Relaxed structures: Fm-3m GeTe(100) on P63/mmc SrAgP(10-14)

4 cells of GeTe(100) on 1 of SrAgP(10-14), with [011] along [1-210]; the film is strained by +4.5% and +3.0% in the plane and −0.2% along its normal. The learned potential PET-MAD placed the film on the substrate, for up to three pairs of terminations. DFT then relaxed up to 6 Å on each side of the interface, with the rest of the substrate held and the rest of the film rigid, and the same atoms of each slab alone.

The interface (26 Ag, 32 Ge, 26 P, 26 Sr and 32 Te atoms), relaxed in r2SCAN+rVV10:
142
Lattice="4.394 0 0 0 17.3138 0 0 0 60.48" pbc="T T F"
Ag 2.199 5.796 7.025
P 0 6.056 7.876
Sr 4.389 3.096 8.431
Sr 4.391 11.581 8.486
Ag 0.002 8.439 8.609
P 0.002 17.194 9.077
Ag 2.2 1.007 9.362
P 2.198 9.706 9.36
Sr 2.198 15.29 10.005
Sr 2.196 6.465 10.063
P 2.198 3.276 10.709
Ag 2.197 11.954 10.659
P 4.393 13.056 11.235
Ag 0.002 4.425 11.304
Sr 4.392 9.769 11.847
Sr 4.393 1.191 11.863
Ag 0.002 15.3 12.439
P 0 6.638 12.523
Ag 2.197 7.733 13.073
P 2.197 16.389 13.073
Sr 2.197 4.519 13.678
Sr 2.197 13.176 13.678
Ag 2.197 1.306 14.282
P 2.197 9.963 14.282
P 0 2.421 14.887
Ag 0 11.078 14.887
Sr 0 7.865 15.491
Sr 0 16.521 15.491
Ag 0 4.651 16.096
P 0 13.308 16.096
P 2.197 5.766 16.7
Ag 2.197 14.423 16.7
Sr 2.197 2.553 17.305
Sr 2.197 11.21 17.305
Ag 2.197 7.997 17.909
P 2.197 16.654 17.909
Ag 0 0.455 18.514
P 0 9.112 18.514
Sr 0 5.898 19.118
Sr 0 14.555 19.118
P 0 2.685 19.723
Ag 0 11.342 19.723
Ag 2.197 3.8 20.327
P 2.197 12.457 20.327
Sr 2.197 0.587 20.932
Sr 2.197 9.244 20.932
P 2.197 6.03 21.536
Ag 2.197 14.687 21.536
Ag 0 7.146 22.141
P 0 15.803 22.141
Sr 0 3.932 22.745
Sr 0 12.589 22.745
Ag 0 0.719 23.35
P 0 9.376 23.35
P 2.197 1.834 23.954
Ag 2.197 10.491 23.954
Sr 2.197 7.278 24.559
Sr 2.197 15.935 24.559
Ag 2.197 4.064 25.163
P 2.197 12.721 25.163
P 4.39 5.193 25.67
Ag 0.002 13.821 25.866
Sr 0.001 10.578 26.284
Sr 0.008 2.003 26.434
Ag 4.381 7.365 27.008
P 0.022 16.021 27.19
P 2.194 8.591 27.436
Ag 2.227 17.178 27.679
Sr 2.158 5.242 28.017
Sr 2.212 13.956 28.358
Ag 2.201 10.784 28.712
P 2.205 2.157 28.8
P 0.008 11.918 29.159
Ag 4.38 3.331 29.616
Sr 0.018 8.796 29.84
P 4.312 5.821 29.961
Sr 0.075 0.267 30.051
Ag 2.072 6.519 30.902
Ge 4.374 11.77 31.518
Te 2.28 13.526 32.011
Ge 4.178 6.537 32.536
Te 2.347 8.857 32.48
Te 2.308 0.193 32.632
Ge 4.209 2.457 32.68
Te 2.233 4.288 32.822
Ge 4.17 15.428 32.751
Te 0.081 2.251 35.477
Ge 1.9 8.806 35.502
Te 0.066 10.953 35.534
Te 0.083 15.258 35.479
Ge 1.99 0.135 35.565
Ge 1.934 4.528 35.572
Te 0.061 6.618 35.644
Ge 1.955 12.992 35.613
Te 2.22 0.114 38.533
Ge 0.024 2.279 38.533
Te 2.22 4.443 38.533
Ge 0.024 6.607 38.533
Te 2.22 8.771 38.533
Ge 0.024 10.935 38.533
Te 2.22 13.1 38.533
Ge 0.024 15.264 38.533
Ge 2.22 0.114 41.498
Te 0.024 2.279 41.498
Ge 2.22 4.443 41.498
Te 0.024 6.607 41.498
Ge 2.22 8.771 41.498
Te 0.024 10.935 41.498
Ge 2.22 13.1 41.498
Te 0.024 15.264 41.498
Te 2.22 0.114 44.464
Ge 0.024 2.279 44.464
Te 2.22 4.443 44.464
Ge 0.024 6.607 44.464
Te 2.22 8.771 44.464
Ge 0.024 10.935 44.464
Te 2.22 13.1 44.464
Ge 0.024 15.264 44.464
Ge 2.22 0.114 47.43
Te 0.024 2.279 47.43
Ge 2.22 4.443 47.43
Te 0.024 6.607 47.43
Ge 2.22 8.771 47.43
Te 0.024 10.935 47.43
Ge 2.22 13.1 47.43
Te 0.024 15.264 47.43
Te 2.219 4.266 50.576
Te 2.219 8.595 50.576
Te 2.219 12.923 50.576
Te 2.219 17.252 50.576
Ge 0.024 2.402 50.675
Ge 0.024 6.731 50.675
Ge 0.024 11.059 50.675
Ge 0.024 15.387 50.675
Ge 2.223 0.285 53.322
Ge 2.223 4.614 53.322
Ge 2.223 8.942 53.322
Ge 2.223 13.271 53.322
Te 0.021 2.093 53.462
Te 0.021 6.422 53.462
Te 0.021 10.75 53.462
Te 0.021 15.079 53.462

The strained slab of Fm-3m GeTe(100) alone (32 Ge and 32 Te atoms), relaxed in r2SCAN+rVV10:
64
Lattice="4.394 0 0 0 17.3138 0 0 0 34.56" pbc="T T F"
Te 2.277 0.169 6.82
Te 2.277 4.497 6.818
Te 2.277 8.824 6.823
Te 2.277 13.154 6.823
Ge 4.089 2.339 6.981
Ge 4.09 6.666 6.981
Ge 4.089 10.995 6.986
Ge 4.09 15.324 6.982
Ge 1.951 0.174 9.607
Ge 1.952 4.503 9.606
Ge 1.952 8.832 9.61
Ge 1.951 13.159 9.611
Te 0.069 2.336 9.713
Te 0.07 6.666 9.713
Te 0.069 10.993 9.717
Te 0.069 15.321 9.714
Te 2.097 0.17 12.834
Ge 4.294 2.334 12.834
Te 2.097 4.499 12.834
Ge 4.294 6.663 12.834
Te 2.097 8.827 12.834
Ge 4.294 10.991 12.834
Te 2.097 13.156 12.834
Ge 4.294 15.32 12.834
Ge 2.097 0.17 15.799
Te 4.294 2.334 15.799
Ge 2.097 4.499 15.799
Te 4.294 6.663 15.799
Ge 2.097 8.827 15.799
Te 4.294 10.991 15.799
Ge 2.097 13.156 15.799
Te 4.294 15.32 15.799
Te 2.097 0.17 18.765
Ge 4.294 2.334 18.765
Te 2.097 4.499 18.765
Ge 4.294 6.663 18.765
Te 2.097 8.827 18.765
Ge 4.294 10.991 18.765
Te 2.097 13.156 18.765
Ge 4.294 15.32 18.765
Ge 2.097 0.17 21.73
Te 4.294 2.334 21.73
Ge 2.097 4.499 21.73
Te 4.294 6.663 21.73
Ge 2.097 8.827 21.73
Te 4.294 10.991 21.73
Ge 2.097 13.156 21.73
Te 4.294 15.32 21.73
Te 2.095 4.322 24.877
Te 2.095 8.651 24.877
Te 2.095 12.979 24.877
Te 2.095 17.308 24.877
Ge 4.295 2.458 24.976
Ge 4.295 6.787 24.976
Ge 4.295 11.115 24.976
Ge 4.295 15.444 24.976
Ge 2.099 0.341 27.622
Ge 2.099 4.67 27.622
Ge 2.099 8.998 27.622
Ge 2.099 13.326 27.622
Te 4.291 2.149 27.762
Te 4.291 6.478 27.762
Te 4.291 10.806 27.762
Te 4.291 15.135 27.762
